Relaxed structures: I41/amd LuVO4(100) on I41/amd ScVO4(100)

1 cell of LuVO4(100) on 1 of ScVO4(100), with [001] along [001]; the film is strained by −1.2% and −2.5% in the plane and +1.2% along its normal. The learned potential PET-MAD placed the film on the substrate, for up to three pairs of terminations. DFT then relaxed up to 6 Å on each side of the interface, with the rest of the substrate held and the rest of the film rigid, and the same atoms of each slab alone.

The interface (12 Lu, 96 O, 12 Sc and 24 V atoms), relaxed in r2SCAN+rVV10:
144
Lattice="6.1175 0 0 0 6.7749 0 0 0 53.76" pbc="T T F"
O 4.899 3.384 6.63
O 5.814 6.774 6.633
O 3.472 1.291 7.732
O 1.122 2.09 7.73
O 1.123 4.68 7.726
O 3.473 5.478 7.728
V 6.099 3.385 7.777
V 4.614 6.772 7.78
Sc 3.128 3.385 7.953
Sc 1.468 6.772 7.95
O 5.047 3.386 9.161
O 5.665 6.769 9.163
O 2.638 3.387 9.947
O 1.953 6.771 9.949
O 4.147 1.305 11.25
Sc 4.611 3.388 11.224
Sc 6.102 6.774 11.226
V 3.06 0 11.251
O 0.444 2.082 11.25
V 1.531 3.386 11.25
O 0.441 4.69 11.252
O 4.147 5.47 11.254
O 1.966 0 12.548
O 2.622 3.387 12.548
O 5.681 0 13.318
O 5.025 3.387 13.318
Sc 1.529 0 14.627
V 4.588 0 14.627
O 3.495 1.309 14.627
O 1.093 2.079 14.627
V 0 3.387 14.627
Sc 3.059 3.387 14.627
O 1.093 4.696 14.627
O 3.495 5.466 14.627
O 5.681 0 15.935
O 5.025 3.387 15.935
O 1.966 0 16.705
O 2.622 3.387 16.705
Sc 0 0 18.014
V 3.059 0 18.014
O 4.152 1.309 18.014
O 0.436 2.079 18.014
V 1.529 3.387 18.014
Sc 4.588 3.387 18.014
O 0.436 4.696 18.014
O 4.152 5.466 18.014
O 1.966 0 19.323
O 2.622 3.387 19.323
O 5.681 0 20.093
O 5.025 3.387 20.093
Sc 1.525 0 21.392
V 4.588 0 21.398
O 3.501 1.309 21.393
O 1.088 2.079 21.393
V 0.001 3.388 21.397
Sc 3.064 3.388 21.392
O 1.088 4.696 21.392
O 3.501 5.467 21.393
O 5.675 0.001 22.707
O 5.033 3.388 22.707
O 1.975 0.001 23.458
O 2.614 3.388 23.457
Sc 0.003 0.001 24.783
V 3.066 0.001 24.763
O 4.154 1.31 24.782
O 0.436 2.079 24.782
V 1.525 3.388 24.763
Sc 4.588 3.388 24.784
O 0.436 4.697 24.784
O 4.154 5.466 24.783
O 1.971 0.001 26.059
O 2.621 3.388 26.058
O 5.684 0.001 26.882
O 5.025 3.389 26.882
Lu 1.563 0.001 28.225
V 4.621 0.001 28.205
O 3.512 1.284 28.222
O 1.079 2.106 28.221
Lu 3.029 3.389 28.225
V 6.088 3.389 28.205
O 1.079 4.672 28.221
O 3.512 5.493 28.221
O 5.685 0.002 29.524
O 5.025 3.388 29.524
O 1.966 0.002 30.408
O 2.626 3.388 30.408
V 3.032 0.001 31.724
Lu 6.088 0.001 31.715
O 4.142 1.285 31.722
O 0.45 2.105 31.722
V 1.56 3.389 31.724
Lu 4.622 3.389 31.715
O 0.45 4.672 31.72
O 4.142 5.493 31.719
O 2.628 3.391 33.039
O 1.964 6.773 33.039
O 5.687 0 33.902
O 5.022 3.39 33.903
Lu 1.552 0.001 35.227
V 4.623 0.002 35.227
O 3.489 1.257 35.225
O 1.098 2.129 35.225
Lu 3.04 3.388 35.227
V 6.087 3.389 35.228
O 1.101 4.647 35.231
O 3.495 5.519 35.23
O 5.687 0.004 36.553
O 5.023 3.386 36.553
O 1.964 0.003 37.417
O 2.628 3.387 37.416
V 3.028 0.001 38.742
Lu 6.099 0.001 38.742
O 4.159 1.26 38.745
O 0.436 2.131 38.744
V 1.565 3.389 38.742
Lu 4.611 3.388 38.742
O 0.431 4.645 38.74
O 4.156 5.517 38.739
O 2.628 3.391 40.068
O 1.964 6.773 40.067
O 5.687 0 40.931
O 5.022 3.39 40.931
V 4.633 0.002 42.247
O 3.529 1.284 42.243
O 1.062 2.102 42.238
V 6.082 3.388 42.245
O 1.066 4.672 42.247
O 3.533 5.492 42.248
Lu 1.583 0.001 42.286
Lu 3.015 3.389 42.283
O 5.692 0.002 43.574
O 5.023 3.382 43.573
O 2.014 0.001 44.482
O 2.586 3.382 44.479
Lu 6.116 -0.001 45.708
Lu 4.6 3.387 45.708
V 3.009 0 45.887
O 4.169 1.27 45.942
O 0.435 2.115 45.94
V 1.591 3.386 45.885
O 0.431 4.656 45.933
O 4.165 5.501 45.935
O 2.745 3.388 47.068
O 1.853 6.773 47.068

The strained slab of I41/amd LuVO4(100) alone (12 Lu, 48 O and 12 V atoms), relaxed in r2SCAN+rVV10:
72
Lattice="6.1175 0 0 0 6.7749 0 0 0 33.6" pbc="T T F"
O 4.906 3.387 6.763
O 5.804 6.774 6.763
V 4.647 0 7.942
O 3.479 1.272 7.901
O 1.112 2.114 7.902
V 6.063 3.387 7.942
O 1.113 4.66 7.903
O 3.48 5.502 7.903
Lu 1.54 0 8.114
Lu 3.053 3.387 8.114
O 5.652 0.001 9.341
O 5.058 3.386 9.341
O 1.951 0.001 10.23
O 2.641 3.387 10.23
V 3.03 0 11.546
Lu 6.074 0.001 11.513
V 1.561 3.388 11.546
Lu 4.634 3.388 11.513
O 0.456 4.673 11.547
O 4.134 5.49 11.547
O 4.134 1.286 11.55
O 0.457 2.103 11.55
O 2.627 3.391 12.854
O 1.963 6.773 12.854
O 5.686 0 13.717
O 5.021 3.39 13.718
Lu 1.551 0 15.043
V 4.622 0.002 15.043
O 3.488 1.257 15.041
O 1.097 2.129 15.04
Lu 3.039 3.388 15.043
V 6.086 3.388 15.043
O 1.099 4.646 15.046
O 3.494 5.518 15.045
O 5.686 0.003 16.369
O 5.022 3.386 16.368
O 1.963 0.002 17.233
O 2.627 3.387 17.232
V 3.027 0.001 18.557
Lu 6.098 0 18.557
O 4.158 1.259 18.56
O 0.435 2.131 18.559
V 1.564 3.389 18.557
Lu 4.61 3.388 18.557
O 0.43 4.644 18.555
O 4.155 5.516 18.555
O 2.627 3.391 19.883
O 1.963 6.773 19.883
O 5.686 0 20.746
O 5.021 3.39 20.747
Lu 1.582 0.001 22.101
V 4.632 0.001 22.062
O 3.528 1.283 22.059
O 1.062 2.102 22.054
Lu 3.014 3.389 22.098
V 6.08 3.388 22.061
O 1.065 4.672 22.062
O 3.532 5.491 22.064
O 5.691 0.002 23.39
O 5.022 3.382 23.388
O 2.013 0.001 24.297
O 2.585 3.382 24.295
Lu 4.599 3.386 25.524
Lu 6.115 6.774 25.523
V 1.59 3.386 25.7
O 0.43 4.655 25.748
V 3.008 6.774 25.702
O 4.168 1.269 25.757
O 0.434 2.114 25.756
O 4.164 5.501 25.75
O 2.744 3.388 26.883
O 1.852 6.772 26.883
